Relaxed structures from a DFT study of these cases:
- HfCl4 adsorbed on a full inhibitor layer of isopropanol (bound by iPrOH → C3H7O* + ½ H2; 4.0 per nm²) on bare W(110)
- the reaction HfCl4 → HfCl3* + Cl* at a full inhibitor layer of isopropanol (bound by iPrOH → C3H7O* + ½ H2; 4.0 per nm²) on bare W(110)
- the reaction [C3H7O]* + HfCl4 → Cl* + [C3H7O]HfCl3 at a full inhibitor layer of isopropanol (bound by iPrOH → C3H7O* + ½ H2; 4.0 per nm²) on bare W(110)
- HfCl4 adsorbed on a full inhibitor layer of isopropanol (bound by iPrOH → C3H7O* + ½ H2; 4.0 per nm²), less one molecule per cell, on bare W(110)
- the reaction HfCl4 → HfCl3* + Cl* at a full inhibitor layer of isopropanol (bound by iPrOH → C3H7O* + ½ H2; 4.0 per nm²), less one molecule per cell, on bare W(110)

They can include metastable forms and reference structures, such as a clean host or a free molecule. Learned potentials proposed many of the starting structures, and made any amorphous part.

A slab (C18Cl4H42HfO6W84), relaxed in r2SCAN+rVV10 with the first 42 atoms held:
155
Lattice="12.9382 0 0 -5.9863 11.47 0 0 0 30" pbc="T T F"
W 3.862 0.273 6
W 11.586 0.819 6
W 6.373 1.365 6
W 1.159 1.912 6
W 8.883 2.458 6
W 3.669 3.004 6
W -1.545 3.55 6
W 6.179 4.096 6
W 0.965 4.643 6
W 8.69 5.189 6
W 3.476 5.735 6
W -1.738 6.281 6
W 5.986 6.827 6
W 0.772 7.374 6
W 8.497 7.92 6
W 3.283 8.466 6
W -1.931 9.012 6
W 5.793 9.558 6
W 0.579 10.104 6
W -4.635 10.651 6
W 3.09 11.197 6
W 0 0 8.235
W 7.724 0.546 8.235
W 2.51 1.092 8.235
W 10.235 1.639 8.235
W 5.021 2.185 8.235
W -0.193 2.731 8.235
W 7.531 3.277 8.235
W 2.317 3.823 8.235
W 10.042 4.37 8.235
W 4.828 4.916 8.235
W -0.386 5.462 8.235
W 7.338 6.008 8.235
W 2.124 6.554 8.235
W -3.09 7.101 8.235
W 4.635 7.647 8.235
W -0.579 8.193 8.235
W 7.145 8.739 8.235
W 1.931 9.285 8.235
W -3.283 9.832 8.235
W 4.441 10.378 8.235
W -0.772 10.924 8.235
W 11.587 0.822 10.444
W 0.774 7.375 10.448
W 3.868 0.28 10.492
W 6.364 1.342 10.483
W 1.159 1.914 10.483
W 8.881 2.444 10.461
W 3.68 3.004 10.486
W -1.554 3.549 10.477
W 6.154 4.082 10.458
W 0.963 4.633 10.471
W 8.695 5.204 10.45
W 3.466 5.726 10.474
W -1.732 6.295 10.462
W 5.968 6.797 10.454
W 8.49 7.928 10.46
W 3.283 8.468 10.482
W -1.926 9.016 10.514
W 5.782 9.55 10.463
W 0.58 10.111 10.511
W -4.634 10.64 10.5
W 3.099 11.208 10.486
W 2.541 1.095 12.619
W 7.553 3.279 12.566
W -0.451 5.59 12.589
W 7.268 5.925 12.596
W 2.057 6.506 12.598
W 7.121 8.624 12.595
W 2.01 9.234 12.622
W 4.547 10.395 12.636
W 6.955 11.418 12.631
W 10.326 1.608 12.675
W 4.956 2.148 12.718
W -0.174 2.749 12.656
W 2.238 3.839 12.688
W 9.955 4.34 12.651
W 4.799 4.906 12.72
W -3.13 7.119 12.663
W 4.629 7.572 12.651
W -0.531 8.261 12.721
W -3.29 9.869 12.696
W -0.74 10.953 12.722
W 7.748 0.582 12.763
O -4.188 8.489 14.034
O 3.831 9.066 14.118
O -4.474 11.423 14.178
O 1.003 3.357 14.381
O 4.825 3.489 14.389
O -0.724 9.374 14.452
Cl -2.151 5.695 14.565
Hf 8.809 2.694 14.967
H 0.518 5.245 15.025
Cl 10.964 1.61 15.148
H 6.704 3.496 15.119
H 6.862 7.03 15.103
H 0.802 1.529 15.242
Cl 7.734 0.558 15.29
H 2.933 4.839 15.312
H 3.868 6.748 15.294
H 1.151 9.534 15.275
H 0.611 7.164 15.368
H 5.375 8.749 15.399
C 1.292 0.594 15.497
H 3.19 1.568 15.461
C 5.66 3.549 15.547
C 0.863 4.301 15.473
C 8.423 8.438 15.464
C 4.286 8.844 15.502
H 5.588 5.679 15.56
C 0.139 9.253 15.609
H 7.734 9.267 15.58
H 8.374 6.287 15.689
C 7.717 7.152 15.776
H -2.645 9.404 15.845
H 5.34 1.468 15.926
H 6.506 10.833 15.889
C 3.681 7.562 15.996
H 4.239 10.946 16.016
C 2.626 0.897 16.109
C 2.223 4.53 16.08
H 2.606 7.68 16.1
C 0.17 7.826 16.114
H -1.135 3.773 16.163
C 5.547 4.86 16.272
H -0.833 7.472 16.343
C -3.28 8.643 16.291
H -0.625 11.141 16.324
H -2.779 11.458 16.265
H -2.717 7.714 16.364
C 3.958 9.983 16.43
C -5.606 11.295 16.431
C 5.409 2.396 16.483
H 2.593 3.612 16.539
C -0.12 3.86 16.532
H 2.895 10.001 16.67
C -0.307 10.183 16.723
H 4.608 4.913 16.82
H 2.17 5.309 16.844
H 7.34 7.182 16.802
H 4.485 2.557 17.037
H 0.176 2.905 16.975
Cl 8.9 3.915 17.047
H 6.373 4.952 16.977
H 4.102 7.297 16.969
H 0.757 7.774 17.034
H -5.078 10.55 17.024
H -0.06 0.543 17.128
H 2.484 1.381 17.079
H 6.228 2.32 17.202
H -0.122 4.61 17.327
H -3.555 8.949 17.303
H -1.126 9.748 17.297
H 4.513 9.834 17.36
H 0.522 10.365 17.409

A slab (C18H42O6W84), relaxed in r2SCAN+rVV10 with the first 42 atoms held:
150
Lattice="12.9382 0 0 -5.9863 11.47 0 0 0 25" pbc="T T F"
W 3.862 0.273 6
W 11.586 0.819 6
W 6.373 1.365 6
W 1.159 1.912 6
W 8.883 2.458 6
W 3.669 3.004 6
W -1.545 3.55 6
W 6.179 4.096 6
W 0.965 4.643 6
W 8.69 5.189 6
W 3.476 5.735 6
W -1.738 6.281 6
W 5.986 6.827 6
W 0.772 7.374 6
W 8.497 7.92 6
W 3.283 8.466 6
W -1.931 9.012 6
W 5.793 9.558 6
W 0.579 10.104 6
W -4.635 10.651 6
W 3.09 11.197 6
W 0 0 8.235
W 7.724 0.546 8.235
W 2.51 1.092 8.235
W 10.235 1.639 8.235
W 5.021 2.185 8.235
W -0.193 2.731 8.235
W 7.531 3.277 8.235
W 2.317 3.823 8.235
W 10.042 4.37 8.235
W 4.828 4.916 8.235
W -0.386 5.462 8.235
W 7.338 6.008 8.235
W 2.124 6.554 8.235
W -3.09 7.101 8.235
W 4.635 7.647 8.235
W -0.579 8.193 8.235
W 7.145 8.739 8.235
W 1.931 9.285 8.235
W -3.283 9.832 8.235
W 4.441 10.378 8.235
W -0.772 10.924 8.235
W 11.586 0.831 10.447
W 0.777 7.376 10.448
W 3.872 0.272 10.49
W 6.367 1.346 10.481
W 1.156 1.914 10.478
W 8.881 2.459 10.464
W 3.684 3.011 10.49
W -1.554 3.555 10.464
W 6.167 4.08 10.485
W 0.965 4.634 10.477
W 8.691 5.188 10.455
W 3.475 5.729 10.478
W -1.734 6.292 10.459
W 5.97 6.802 10.463
W 8.5 7.923 10.477
W 3.284 8.465 10.483
W -1.926 9.015 10.509
W 5.784 9.554 10.474
W 0.569 10.095 10.493
W -4.635 10.638 10.503
W 3.091 11.196 10.464
W 7.743 0.539 12.614
W 2.565 1.107 12.589
W 10.258 1.63 12.613
W 7.595 3.26 12.591
W 10.026 4.393 12.621
W -0.44 5.565 12.584
W 7.284 5.925 12.61
W 2.08 6.509 12.6
W -3.151 7.09 12.642
W 7.112 8.637 12.614
W 2.005 9.242 12.627
W 4.513 10.45 12.629
W 4.974 2.135 12.724
W -0.235 2.727 12.675
W 2.231 3.848 12.691
W 4.797 4.922 12.735
W 4.636 7.587 12.688
W -0.561 8.209 12.704
W -3.311 9.872 12.703
W -0.703 10.934 12.729
W 6.926 11.459 12.667
O -4.187 8.453 14.072
O 3.839 9.132 14.117
O -4.369 11.43 14.123
O 0.896 3.342 14.35
O 4.99 3.495 14.351
O -0.654 9.393 14.422
H 0.14 5.19 14.892
H 6.909 3.892 15.007
H 1.277 9.601 15.087
H 1.658 1.622 15.319
H 0.921 7.24 15.35
C 5.923 3.615 15.444
C 0.509 4.26 15.387
H 7.894 6.251 15.433
H 6.606 7.47 15.365
H 5.396 9.328 15.4
C 1.609 0.543 15.482
H 6.393 1.532 15.472
C 8.607 8.277 15.519
C 0.295 9.306 15.506
C 4.304 9.293 15.5
H 4.139 11.448 15.486
H 3.719 0.248 15.606
H 12.401 0.644 15.593
H -1.432 3.35 15.584
H 2.494 5.075 15.555
H 4.087 7.171 15.729
H 5.359 5.649 15.774
H -2.686 6.935 15.752
C 7.569 7.227 15.817
H -2.245 8.647 15.782
H -4.669 9.248 15.879
C 0.387 7.888 16.047
C -2.992 7.927 16.103
C 3.819 10.597 16.092
C 2.836 0.093 16.228
C 0.297 0.225 16.162
C 6.053 2.3 16.168
C -0.61 3.684 16.224
C 1.739 4.608 16.196
H -0.601 7.465 16.214
H 2.73 10.623 16.159
H -0.221 11.278 16.194
C 3.896 8.082 16.301
H 7.085 10.621 16.262
C 5.464 4.731 16.351
H 2.836 8.112 16.542
H -3.196 10.513 16.513
H 5.091 2.002 16.594
H 2.167 3.694 16.621
C -0.07 10.283 16.602
H -0.256 2.842 16.821
H 4.499 4.482 16.796
H -0.989 4.452 16.903
H 7.444 7.141 16.9
H 6.784 2.387 16.975
H 1.491 5.291 17.011
H 0.911 7.892 17.005
H 2.948 0.688 17.139
H -0.979 9.972 17.119
H 4.23 10.705 17.099
H 0.292 0.662 17.164
H 6.189 4.895 17.151
H -3.047 7.914 17.194
H 4.466 8.038 17.232
H 0.736 10.33 17.339

A slab (C18H42O6W84), relaxed in r2SCAN+rVV10 with the first 42 atoms held:
150
Lattice="12.9382 0 0 -5.9863 11.47 0 0 0 25" pbc="T T F"
W 3.862 0.273 6
W 11.586 0.819 6
W 6.373 1.365 6
W 1.159 1.912 6
W 8.883 2.458 6
W 3.669 3.004 6
W -1.545 3.55 6
W 6.179 4.096 6
W 0.965 4.643 6
W 8.69 5.189 6
W 3.476 5.735 6
W -1.738 6.281 6
W 5.986 6.827 6
W 0.772 7.374 6
W 8.497 7.92 6
W 3.283 8.466 6
W -1.931 9.012 6
W 5.793 9.558 6
W 0.579 10.104 6
W -4.635 10.651 6
W 3.09 11.197 6
W 0 0 8.235
W 7.724 0.546 8.235
W 2.51 1.092 8.235
W 10.235 1.639 8.235
W 5.021 2.185 8.235
W -0.193 2.731 8.235
W 7.531 3.277 8.235
W 2.317 3.823 8.235
W 10.042 4.37 8.235
W 4.828 4.916 8.235
W -0.386 5.462 8.235
W 7.338 6.008 8.235
W 2.124 6.554 8.235
W -3.09 7.101 8.235
W 4.635 7.647 8.235
W -0.579 8.193 8.235
W 7.145 8.739 8.235
W 1.931 9.285 8.235
W -3.283 9.832 8.235
W 4.441 10.378 8.235
W -0.772 10.924 8.235
W 5.979 6.822 10.449
W 0.78 7.367 10.45
W 3.862 0.29 10.477
W 11.58 0.821 10.461
W 6.357 1.348 10.498
W 1.147 1.897 10.492
W 8.876 2.459 10.477
W 3.651 2.988 10.471
W -1.542 3.551 10.489
W 6.171 4.077 10.477
W 0.966 4.638 10.463
W 8.687 5.182 10.455
W 3.495 5.757 10.48
W -1.733 6.279 10.479
W 8.492 7.914 10.461
W 3.285 8.462 10.469
W -1.931 9.015 10.502
W 5.771 9.538 10.475
W 0.574 10.099 10.49
W -4.643 10.657 10.501
W 3.083 11.189 10.455
W 10.213 1.582 12.599
W 7.59 3.312 12.647
W 2.332 3.814 12.607
W 4.824 4.9 12.588
W -0.342 5.546 12.63
W 7.31 5.927 12.59
W 2.111 6.54 12.597
W -3.149 7.076 12.634
W 7.113 8.674 12.603
W 1.971 9.283 12.589
W -3.292 9.864 12.581
W 4.452 10.396 12.6
W 12.906 0.032 12.705
W 7.706 0.487 12.671
W 2.517 1.123 12.717
W 4.994 2.099 12.686
W -0.252 2.767 12.655
W 10.014 4.355 12.684
W -0.577 8.164 12.712
W -0.798 10.848 12.726
W 4.662 7.646 12.958
O -4.155 8.512 14.02
O 6.738 2.025 14.074
O -1.187 4.321 14.113
O 1.301 0.343 14.35
O -0.809 9.418 14.396
O 4.775 7.633 14.823
H 0.528 2.063 15.134
H 7.183 6.677 15.239
H 1.007 9.927 15.18
C 8.367 8.484 15.426
C 0.978 1.128 15.516
C 6.709 2.09 15.539
C -1.24 4.723 15.522
H 0.874 5.159 15.507
H -1.602 5.759 15.486
H 0.741 7.487 15.45
H 7.474 9.121 15.466
H 2.945 2 15.636
H 5.638 3.958 15.559
C 0.047 9.523 15.55
H 12.016 0.154 15.747
H 8.023 0.389 15.731
H 8.844 1.949 15.715
H 7.392 4.132 15.699
H 8.888 6.411 15.68
H 5.824 1.517 15.817
H 9.714 3.943 15.757
C 8.025 7.067 15.825
H 2.846 9.179 15.834
H 4.391 10.027 15.86
H -3.199 10.06 15.859
C 6.538 3.519 15.999
H -1.054 11.308 16.028
C 7.957 1.426 16.073
H 11.002 2.796 16.164
C 10.695 3.844 16.226
C 0.133 4.682 16.153
H 2.81 6.613 16.232
C 4.529 7.899 16.182
C 0.278 8.162 16.172
H -2.582 8.437 16.182
C -3.462 9.076 16.246
C 2.238 1.472 16.284
H 0.453 3.658 16.339
C 3.815 9.228 16.332
C -0.048 0.398 16.357
H -0.668 7.724 16.501
C -0.546 10.499 16.553
H 2.716 0.568 16.667
H 4.324 5.804 16.654
H 5.511 7.964 16.675
C 3.756 6.729 16.767
H -5.616 10.948 16.771
H 7.739 7.043 16.881
H 0.93 8.257 17.044
H 1.997 2.115 17.134
H 6.446 3.538 17.088
H 0.105 5.213 17.108
H -0.367 1.031 17.19
H 7.951 1.44 17.165
H -1.269 10.01 17.206
H 0.242 10.92 17.18
H 10.617 4.127 17.279
H -3.763 9.169 17.293
H 3.667 9.47 17.388
H 3.548 6.893 17.826

A slab (C18Cl4H42HfO6W84), relaxed in r2SCAN+rVV10 with the first 42 atoms held:
155
Lattice="12.9382 0 0 -5.9863 11.47 0 0 0 30" pbc="T T F"
W 3.862 0.273 6
W 11.586 0.819 6
W 6.373 1.365 6
W 1.159 1.912 6
W 8.883 2.458 6
W 3.669 3.004 6
W -1.545 3.55 6
W 6.179 4.096 6
W 0.965 4.643 6
W 8.69 5.189 6
W 3.476 5.735 6
W -1.738 6.281 6
W 5.986 6.827 6
W 0.772 7.374 6
W 8.497 7.92 6
W 3.283 8.466 6
W -1.931 9.012 6
W 5.793 9.558 6
W 0.579 10.104 6
W -4.635 10.651 6
W 3.09 11.197 6
W 0 0 8.235
W 7.724 0.546 8.235
W 2.51 1.092 8.235
W 10.235 1.639 8.235
W 5.021 2.185 8.235
W -0.193 2.731 8.235
W 7.531 3.277 8.235
W 2.317 3.823 8.235
W 10.042 4.37 8.235
W 4.828 4.916 8.235
W -0.386 5.462 8.235
W 7.338 6.008 8.235
W 2.124 6.554 8.235
W -3.09 7.101 8.235
W 4.635 7.647 8.235
W -0.579 8.193 8.235
W 7.145 8.739 8.235
W 1.931 9.285 8.235
W -3.283 9.832 8.235
W 4.441 10.378 8.235
W -0.772 10.924 8.235
W 3.865 0.284 10.455
W 11.58 0.822 10.465
W 6.361 1.359 10.486
W 1.149 1.902 10.477
W 8.888 2.466 10.464
W 3.671 3.005 10.502
W -1.548 3.552 10.489
W 6.181 4.088 10.488
W 0.966 4.642 10.477
W 8.687 5.182 10.459
W 3.478 5.735 10.482
W -1.733 6.278 10.485
W 5.975 6.824 10.465
W 0.773 7.379 10.45
W 8.505 7.917 10.462
W 3.284 8.462 10.469
W -1.923 9.016 10.496
W 5.789 9.568 10.466
W 0.575 10.101 10.475
W -4.639 10.655 10.501
W 3.084 11.201 10.456
W 7.743 0.506 12.605
W 10.187 1.576 12.611
W 2.263 3.753 12.624
W -0.368 5.565 12.622
W 7.335 6.01 12.588
W 2.15 6.554 12.636
W 4.705 7.666 12.627
W 7.12 8.704 12.65
W 2.025 9.255 12.583
W -3.263 9.873 12.574
W 4.494 10.381 12.638
W 12.911 0.049 12.711
W 2.504 1.129 12.703
W 4.968 2.052 12.652
W -0.275 2.774 12.655
W 7.542 3.297 12.667
W 9.958 4.371 12.671
W 4.873 4.951 12.743
W -3.122 7.123 12.66
W -0.576 8.179 12.702
W -0.732 10.908 12.714
O -4.142 8.603 14.044
O 5.82 3.383 14.072
O -1.234 4.283 14.067
O 1.323 0.349 14.339
O -0.621 9.467 14.372
Cl 3.059 5.088 14.578
H 0.583 2.077 15.133
H 1.228 9.997 15.083
H 6.617 1.287 15.413
H 1.11 7.575 15.396
C 1.046 1.148 15.509
H 2.991 2.052 15.547
C 5.852 3.298 15.543
C -1.396 4.552 15.502
H -1.93 5.511 15.528
H 7.058 7.179 15.473
C -4.417 8.75 15.479
H 7.763 9.535 15.52
C 0.287 9.571 15.488
H 9.709 3.44 15.601
H 7.843 2.516 15.729
H 7.259 4.888 15.746
H 0.546 5.459 15.657
H -2.764 10.087 15.686
H 12.14 0.087 15.845
H 4.829 3.046 15.837
H 5.572 5.431 15.83
H 3.269 9.27 15.787
H 8.704 6.652 15.885
C 6.817 2.213 15.953
H 11.152 2.485 15.96
C 7.97 7.454 16.009
C 10.682 3.462 16.096
C 6.262 4.633 16.112
C 0.554 8.207 16.091
H -2.402 8.411 16.1
H -0.769 11.372 16.053
C 2.334 1.493 16.219
H 0.509 3.77 16.169
C -0.052 4.704 16.167
C -3.16 9.192 16.165
H -0.389 7.71 16.332
H 3.937 10.805 16.335
C 0.07 0.433 16.414
H 2.852 0.588 16.542
H 5.621 9.002 16.462
C -0.268 10.528 16.531
C 3.65 9.802 16.66
H -5.441 11.051 16.903
H 6.728 2.028 17.026
H 1.13 8.312 17.013
H 2.126 2.104 17.099
H 7.733 7.552 17.072
H 0.547 10.913 17.146
H -0.271 1.118 17.195
H 10.535 3.641 17.164
H 6.305 4.56 17.202
H -0.195 5.02 17.204
C 4.843 9.074 17.23
H -3.36 9.407 17.218
H -0.977 10.027 17.189
H 2.86 9.889 17.412
O 4.464 7.72 17.541
Cl 3.117 4.546 18.03
H 5.645 10.755 18.32
C 5.382 9.714 18.496
Hf 4.065 6.492 18.891
H 6.268 9.189 18.86
H 4.614 9.69 19.275
Cl 6.039 6.021 20.034
Cl 2.547 7.519 20.32

A slab (C15ClH35O5W84), relaxed in r2SCAN+rVV10 with the first 42 atoms held:
140
Lattice="12.9382 0 0 -5.9863 11.47 0 0 0 30" pbc="T T F"
W 3.862 0.273 6
W 11.586 0.819 6
W 6.373 1.365 6
W 1.159 1.912 6
W 8.883 2.458 6
W 3.669 3.004 6
W -1.545 3.55 6
W 6.179 4.096 6
W 0.965 4.643 6
W 8.69 5.189 6
W 3.476 5.735 6
W -1.738 6.281 6
W 5.986 6.827 6
W 0.772 7.374 6
W 8.497 7.92 6
W 3.283 8.466 6
W -1.931 9.012 6
W 5.793 9.558 6
W 0.579 10.104 6
W -4.635 10.651 6
W 3.09 11.197 6
W 0 0 8.235
W 7.724 0.546 8.235
W 2.51 1.092 8.235
W 10.235 1.639 8.235
W 5.021 2.185 8.235
W -0.193 2.731 8.235
W 7.531 3.277 8.235
W 2.317 3.823 8.235
W 10.042 4.37 8.235
W 4.828 4.916 8.235
W -0.386 5.462 8.235
W 7.338 6.008 8.235
W 2.124 6.554 8.235
W -3.09 7.101 8.235
W 4.635 7.647 8.235
W -0.579 8.193 8.235
W 7.145 8.739 8.235
W 1.931 9.285 8.235
W -3.283 9.832 8.235
W 4.441 10.378 8.235
W -0.772 10.924 8.235
W 3.864 0.285 10.454
W 11.58 0.823 10.465
W 6.361 1.359 10.487
W 1.148 1.902 10.478
W 8.887 2.466 10.463
W 3.669 3.005 10.502
W -1.548 3.552 10.488
W 6.18 4.088 10.488
W 0.966 4.642 10.476
W 8.687 5.182 10.458
W 3.478 5.735 10.482
W -1.732 6.279 10.483
W 5.975 6.824 10.464
W 0.774 7.379 10.452
W 8.506 7.918 10.462
W 3.284 8.463 10.469
W -1.921 9.017 10.496
W 5.791 9.568 10.465
W 0.575 10.101 10.476
W -4.638 10.656 10.499
W 3.085 11.201 10.456
W 7.743 0.509 12.603
W 10.187 1.578 12.609
W 2.261 3.752 12.624
W -0.37 5.565 12.618
W 7.336 6.01 12.588
W 2.156 6.55 12.634
W 4.705 7.665 12.625
W 7.123 8.704 12.647
W 2.029 9.257 12.584
W -3.258 9.876 12.571
W 4.496 10.381 12.636
W -0.023 0.048 12.714
W 2.5 1.126 12.713
W 4.965 2.056 12.651
W -0.274 2.773 12.655
W 7.543 3.297 12.666
W 9.959 4.371 12.669
W 4.87 4.952 12.746
W -3.118 7.123 12.659
W -0.57 8.18 12.702
W -0.736 10.908 12.717
O -4.13 8.603 14.037
O 5.82 3.384 14.069
O -1.236 4.291 14.067
O 1.295 0.351 14.358
O -0.578 9.472 14.374
Cl 3.045 5.065 14.595
H 1.274 10.06 15.049
H 0.499 2.057 15.148
H 6.678 1.301 15.409
H 1.16 7.615 15.353
C 0.977 1.137 15.527
C 5.848 3.286 15.538
C -1.394 4.576 15.498
H -1.927 5.536 15.516
H 7.085 7.177 15.468
C -4.393 8.749 15.474
H 7.785 9.531 15.524
C 0.35 9.61 15.47
H 2.912 2.061 15.575
H 9.707 3.479 15.629
H 0.531 5.512 15.645
H 7.864 2.574 15.696
H -2.745 10.094 15.676
H 12.074 0.052 15.836
H 4.834 2.987 15.82
H 7.211 4.903 15.819
H 5.514 5.413 15.803
C 6.854 2.236 15.939
H 8.731 6.649 15.881
H 11.145 2.511 15.969
C 7.997 7.451 16.004
H -0.728 11.398 16.036
C 10.688 3.494 16.108
H 0.529 3.811 16.124
C 6.2 4.63 16.127
C 0.68 8.267 16.084
H -2.366 8.417 16.072
C -0.045 4.738 16.151
C -3.131 9.192 16.151
C 2.251 1.513 16.252
C -0.004 0.401 16.416
H -0.228 7.779 16.448
C -0.22 10.558 16.513
H 2.773 0.621 16.605
H 1.362 8.407 16.926
H -5.518 11.017 16.904
H 6.79 2.055 17.014
H 2.024 2.146 17.114
H 7.759 7.555 17.066
H 0.587 10.947 17.137
H -0.362 1.073 17.199
H 10.558 3.677 17.178
H 6.173 4.565 17.217
H -0.181 5.034 17.194
H -3.324 9.398 17.207
H -0.931 10.043 17.16

A molecule (C3Cl3H7HfO), relaxed in r2SCAN+rVV10:
15
C3Cl3H7HfO
C 1.161 1.317 0.398
C 0.465 0.444 -0.626
C -0.764 1.096 -1.228
O 0.077 -0.777 -0.002
H 0.467 1.587 1.196
H 2.012 0.796 0.835
H 1.52 2.234 -0.072
H 1.168 0.172 -1.421
H -1.241 0.43 -1.947
H -1.482 1.336 -0.441
H -0.489 2.019 -1.739
Hf -0.539 -2.236 0.971
Cl -1.247 -3.878 -0.517
Cl 1.204 -3.018 2.298
Cl -2.312 -1.521 2.295

A slab (C15Cl4H35HfO5W84), relaxed in r2SCAN+rVV10 with the first 42 atoms held:
144
Lattice="12.9382 0 0 -5.9863 11.47 0 0 0 30" pbc="T T F"
W 3.862 0.273 6
W 11.586 0.819 6
W 6.373 1.365 6
W 1.159 1.912 6
W 8.883 2.458 6
W 3.669 3.004 6
W -1.545 3.55 6
W 6.179 4.096 6
W 0.965 4.643 6
W 8.69 5.189 6
W 3.476 5.735 6
W -1.738 6.281 6
W 5.986 6.827 6
W 0.772 7.374 6
W 8.497 7.92 6
W 3.283 8.466 6
W -1.931 9.012 6
W 5.793 9.558 6
W 0.579 10.104 6
W -4.635 10.651 6
W 3.09 11.197 6
W 0 0 8.235
W 7.724 0.546 8.235
W 2.51 1.092 8.235
W 10.235 1.639 8.235
W 5.021 2.185 8.235
W -0.193 2.731 8.235
W 7.531 3.277 8.235
W 2.317 3.823 8.235
W 10.042 4.37 8.235
W 4.828 4.916 8.235
W -0.386 5.462 8.235
W 7.338 6.008 8.235
W 2.124 6.554 8.235
W -3.09 7.101 8.235
W 4.635 7.647 8.235
W -0.579 8.193 8.235
W 7.145 8.739 8.235
W 1.931 9.285 8.235
W -3.283 9.832 8.235
W 4.441 10.378 8.235
W -0.772 10.924 8.235
W 3.861 0.28 10.448
W 0.575 10.104 10.448
W 11.579 0.82 10.459
W 6.375 1.37 10.479
W 1.151 1.893 10.482
W 8.886 2.465 10.462
W 3.667 2.999 10.486
W -1.544 3.547 10.487
W 6.172 4.092 10.484
W 0.962 4.632 10.474
W 8.684 5.177 10.458
W 3.476 5.744 10.471
W -1.743 6.263 10.476
W 5.978 6.822 10.465
W 0.773 7.384 10.465
W 8.495 7.917 10.478
W 3.285 8.467 10.489
W -1.936 9.005 10.473
W 5.79 9.558 10.493
W -4.641 10.652 10.501
W 3.085 11.185 10.479
W 7.72 0.528 12.605
W 10.171 1.577 12.613
W 2.289 3.792 12.621
W -0.373 5.531 12.644
W 7.341 6.01 12.598
W 2.099 6.46 12.62
W -0.529 8.182 12.61
W -3.186 9.861 12.603
W -0.748 10.917 12.61
W 12.912 0.013 12.706
W 2.512 1.122 12.697
W 4.962 2.093 12.65
W -0.276 2.753 12.652
W 7.546 3.302 12.684
W 9.965 4.375 12.68
W 4.835 4.946 12.685
W -3.124 7.085 12.663
W 4.662 7.602 12.695
W 7.158 8.684 12.669
W 1.933 9.244 12.678
W 4.497 10.427 12.656
O 5.782 3.424 14.066
O -1.244 4.244 14.08
O -3.985 8.592 14.073
O 3.643 9.078 14.066
O 1.338 0.278 14.312
H 0.802 1.989 15.291
C 5.671 3.372 15.527
C -1.41 4.502 15.515
H -2.026 5.409 15.549
C -3.917 8.694 15.534
C 3.674 9.094 15.535
H -1.932 9.554 15.542
C 1.109 0.965 15.562
H 5.775 1.216 15.604
H 3.711 11.255 15.62
H 12.039 0.205 15.695
H 3.176 1.527 15.746
H 9.804 3.219 15.651
H 4.592 3.401 15.717
H 5.851 5.515 15.746
H 0.433 5.613 15.658
H 3.281 6.971 15.686
H -1.963 7.798 15.721
H 1.833 7.998 15.688
H 7.333 2.03 15.81
H 7.388 4.632 15.766
H 8.689 6.597 15.835
H 7.205 7.557 15.751
H 4.735 8.978 15.785
H -4.399 9.648 15.752
H 2.098 10.542 15.777
C 6.266 2.085 16.049
H 11.341 2.415 15.997
C 2.867 7.92 16.04
C -2.478 8.724 15.996
C 3.152 10.418 16.046
C 10.78 3.342 16.129
H 0.587 3.904 16.083
C 6.343 4.601 16.089
C 8.234 7.55 16.121
C -0.068 4.775 16.152
C -0.014 0.298 16.329
C 2.407 1.028 16.34
H 2.762 0.023 16.583
H 7.219 10.77 16.675
H 6.143 2.047 17.135
H 2.863 7.92 17.132
H -2.453 8.833 17.083
H 3.245 10.443 17.134
H -0.268 0.896 17.207
H 10.633 3.515 17.198
H 6.335 4.563 17.183
H -0.212 5.021 17.207
H 8.22 7.623 17.211
H 2.262 1.581 17.271
Cl 3.053 4.654 17.794
Cl 5.49 7.481 18.571
Hf 4.451 5.582 19.37
Cl 6.015 4.033 20.056
Cl 3.176 6.181 21.189
